Relaxed crystal structures

K2CuCl3 (Pnma), relaxed in r2SCAN+rVV10:
{"group": "Pnma", "cell": {"a": 11.863, "b": 4.06, "c": 12.431}, "sites": [["K", "4c", 0.0134, 0.25, 0.1746], ["K", "4c", 0.174, 0.25, 0.5192], ["Cu", "4c", 0.2544, 0.25, 0.8013], ["Cl", "4c", 0.1345, 0.25, 0.9484], ["Cl", "4c", 0.277, 0.25, 0.2108], ["Cl", "4c", 0.4403, 0.25, 0.8604]]}

KCuCl3 (P21/c), relaxed in r2SCAN+rVV10:
{"group": "P2_1/c", "cell": {"a": 3.966, "b": 13.677, "c": 8.595, "beta": 96.2}, "sites": [["K", "4e", 0.7795, 0.1705, 0.5605], ["Cu", "4e", 0.2367, 0.0496, 0.1588], ["Cl", "4e", 0.2714, 0.2, 0.267], ["Cl", "4e", 0.6865, 0.9928, 0.3226], ["Cl", "4e", 0.817, 0.0999, 0.9651]]}

Rb2NaCuCl6 (Fm-3m), relaxed in r2SCAN+rVV10:
{"group": "Fm-3m", "cell": {"a": 10.02}, "sites": [["Cu", "4a", 0, 0, 0], ["Na", "4b", 0.5, 0.5, 0.5], ["Rb", "8c", 0.25, 0.25, 0.25], ["Cl", "24e", 0.2334, 0, 0]]}

RbCuCl4 (C2/c), relaxed in r2SCAN+rVV10:
{"group": "I2/a", "cell": {"a": 13.799, "b": 5.991, "c": 7.873, "beta": 109.54}, "sites": [["Cu", "4a", 0, 0, 0], ["Rb", "4e", 0.25, 0.4014, 0], ["Cl", "8f", 0.1585, 0.8917, 0.0841], ["Cl", "8f", 0.0473, 0.2945, 0.1702]]}

Rb2NaCuCl6 (I4/mmm), no spin, relaxed in r2SCAN+rVV10:
{"group": "I4/mmm", "cell": {"a": 6.912, "c": 10.764}, "sites": [["Cu", "2a", 0, 0, 0], ["Na", "2b", 0, 0, 0.5], ["Rb", "4d", 0, 0.5, 0.25], ["Cl", "8h", 0.2242, 0.2242, 0], ["Cl", "4e", 0, 0, 0.2599]]}

CuAlCl4 (P-42c), relaxed in r2SCAN+rVV10:
{"group": "P-42c", "cell": {"a": 5.284, "c": 10.044}, "sites": [["Cu", "2e", 0, 0, 0], ["Al", "2b", 0.5, 0, 0.25], ["Cl", "8n", 0.2683, 0.243, 0.1285]]}

Rb2KCuCl6 (P21/c), relaxed in r2SCAN+rVV10:
{"group": "P2_1/n", "cell": {"a": 7.269, "b": 7.415, "c": 10.451, "beta": 89.79}, "sites": [["Cu", "2a", 0, 0, 0], ["K", "2d", 0, 0, 0.5], ["Rb", "4e", 0.5143, 0.9481, 0.2519], ["Cl", "4e", 0.0611, 0.0048, 0.22], ["Cl", "4e", 0.736, 0.1765, 0.0324], ["Cl", "4e", 0.1746, 0.2632, 0.9699]]}

Rb2LiCuCl6 (Fm-3m), relaxed in r2SCAN:
{"group": "Fm-3m", "cell": {"a": 9.869}, "sites": [["Cu", "4a", 0, 0, 0], ["Li", "4b", 0.5, 0.5, 0.5], ["Rb", "8c", 0.25, 0.25, 0.25], ["Cl", "24e", 0.2391, 0, 0]]}

Rb2LiCuCl6 (P-3m1), relaxed in r2SCAN+rVV10:
{"group": "P-3m1", "cell": {"a": 6.871, "c": 5.909}, "sites": [["Cu", "1a", 0, 0, 0], ["Li", "1b", 0, 0, 0.5], ["Rb", "2d", "1/3", "2/3", 0.7594], ["Cl", "6i", 0.1604, 0.8396, 0.2319]]}

Rb2NaCuCl6 (P-3m1), relaxed in r2SCAN+rVV10:
{"group": "P-3m1", "cell": {"a": 6.919, "c": 6.406}, "sites": [["Cu", "1a", 0, 0, 0], ["Na", "1b", 0, 0, 0.5], ["Rb", "2d", "1/3", "2/3", 0.7899], ["Cl", "6i", 0.1616, 0.8384, 0.2115]]}

Rb2LiCuCl6 (Pnnm), relaxed in r2SCAN+rVV10:
{"group": "Pnnm", "cell": {"a": 11.815, "b": 5.922, "c": 6.872}, "sites": [["Cu", "2a", 0, 0, 0], ["Li", "2c", 0, 0.5, 0], ["Rb", "4g", 0.3335, 0.745, 0], ["Cl", "4g", 0.1623, 0.2288, 0], ["Cl", "8h", 0.9194, 0.2318, 0.2407]]}
